Relaxed crystal structures

SrVF5 (P21/c), relaxed in r2SCAN+U:
{"group": "P2_1/c", "cell": {"a": 7.061, "b": 7.251, "c": 14.702, "beta": 94.73}, "sites": [["Sr", "4e", 0.001, 0.1576, 0.138], ["Sr", "4e", 0.3087, 0.1612, 0.4156], ["V", "4e", 0.1897, 0.6846, 0.1256], ["V", "4e", 0.4934, 0.6193, 0.3369], ["F", "4e", -0.0048, 0.0099, 0.6069], ["F", "4e", 0.0284, 0.6876, 0.7059], ["F", "4e", 0.0454, 0.6742, 0.5349], ["F", "4e", 0.3032, 0.5049, 0.4059], ["F", "4e", 0.3021, 0.5538, 0.2305], ["F", "4e", 0.3135, 0.1603, 0.2438], ["F", "4e", 0.3115, 0.1946, 0.0683], ["F", "4e", 0.3477, 0.5782, 0.0417], ["F", "4e", 0.3557, 0.6623, 0.8495], ["F", "4e", 0.4029, 0.6351, 0.6485]]}

VF2 (Pnma), relaxed in r2SCAN+U:
{"group": "Pbnm", "cell": {"a": 4.708, "b": 9.986, "c": 3.266}, "sites": [["V", "4c", -0.0957, 0.87, 0.25], ["F", "4c", 0.9357, 0.2381, 0.25], ["F", "4c", 0.2304, 0.0141, 0.25]]}

VF2 (Pnma), relaxed in r2SCAN+U:
{"group": "Pbnm", "cell": {"a": 4.809, "b": 19.788, "c": 3.227}, "sites": [["V", "4c", 0.0762, 0.0676, 0.75], ["V", "4c", 0.5779, 0.1892, 0.25], ["F", "4c", 0.2231, 0.0098, 0.25], ["F", "4c", 0.8999, 0.1195, 0.25], ["F", "4c", 0.3956, 0.1381, 0.75], ["F", "4c", 0.2602, 0.2601, 0.25]]}

VF2 (Pmn21), relaxed in r2SCAN+U:
{"group": "Pmn2_1", "cell": {"a": 3.227, "b": 19.752, "c": 4.808}, "sites": [["V", "2a", 0, 0.0605, 0.919], ["V", "2a", 0.5, 0.1951, 0.0845], ["V", "2a", 0, 0.3169, 0.5871], ["V", "2a", 0.5, 0.4389, 0.086], ["F", "2a", 0.5, 0.0067, 0.0877], ["F", "2a", 0.5, 0.1192, 0.7788], ["F", "2a", 0, 0.1364, 0.2265], ["F", "2a", 0, 0.2474, 0.9101], ["F", "2a", 0.5, 0.2656, 0.405], ["F", "2a", 0.5, 0.3673, 0.7709], ["F", "2a", 0, 0.3887, 0.2719], ["F", "2a", 0.5, 0.5112, 0.3992]]}

VF2 (Pmn21), relaxed in r2SCAN+U:
{"group": "Pmn2_1", "cell": {"a": 3.228, "b": 39.409, "c": 4.796}, "sites": [["V", "2a", 0.5, 0.0301, 0.836], ["V", "2a", 0, 0.0962, 0.0467], ["V", "2a", 0.5, 0.1627, 0.2476], ["V", "2a", 0, 0.2237, 0.7522], ["V", "2a", 0.5, 0.285, 0.2498], ["V", "2a", 0, 0.3464, 0.751], ["V", "2a", 0.5, 0.4078, 0.2503], ["V", "2a", 0, 0.4693, 0.7506], ["F", "2a", 0, 0.0019, -0.0078], ["F", "2a", 0, 0.061, 0.7164], ["F", "2a", 0.5, 0.0653, 0.1643], ["F", "2a", 0.5, 0.1269, 0.9259], ["F", "2a", 0, 0.1321, 0.3736], ["F", "2a", 0, 0.1896, 1.081], ["F", "2a", 0.5, 0.1975, 0.5742], ["F", "2a", 0.5, 0.2491, 0.9344], ["F", "2a", 0, 0.2598, 0.4365], ["F", "2a", 0, 0.3097, 1.0604], ["F", "2a", 0.5, 0.3218, 0.5595], ["F", "2a", 0.5, 0.3707, 0.9441], ["F", "2a", 0, 0.3836, 0.4445], ["F", "2a", 0, 0.4319, 1.0554], ["F", "2a", 0.5, 0.4452, 0.5553], ["F", "2a", 0, 0.5067, 0.4462]]}

VF2 (Pmn21), relaxed in r2SCAN+U:
{"group": "Pmn2_1", "cell": {"a": 3.226, "b": 24.586, "c": 4.814}, "sites": [["V", "2a", 0, 0.0486, 0.919], ["V", "2a", 0.5, 0.1569, 0.0816], ["V", "2a", 0, 0.2547, 0.5843], ["V", "2a", 0.5, 0.3527, 0.0828], ["V", "2a", 0, 0.4509, 0.5834], ["F", "2a", 0.5, 0.0055, 0.0886], ["F", "2a", 0.5, 0.0956, 0.7777], ["F", "2a", 0, 0.1098, 0.2248], ["F", "2a", 0, 0.1987, 0.9059], ["F", "2a", 0.5, 0.2137, 0.4008], ["F", "2a", 0.5, 0.2948, 0.7698], ["F", "2a", 0, 0.3128, 0.2711], ["F", "2a", 0.5, 0.4115, 0.3926], ["F", "2a", 0, 0.3922, 0.893], ["F", "2a", 0, 0.5098, 0.2747]]}
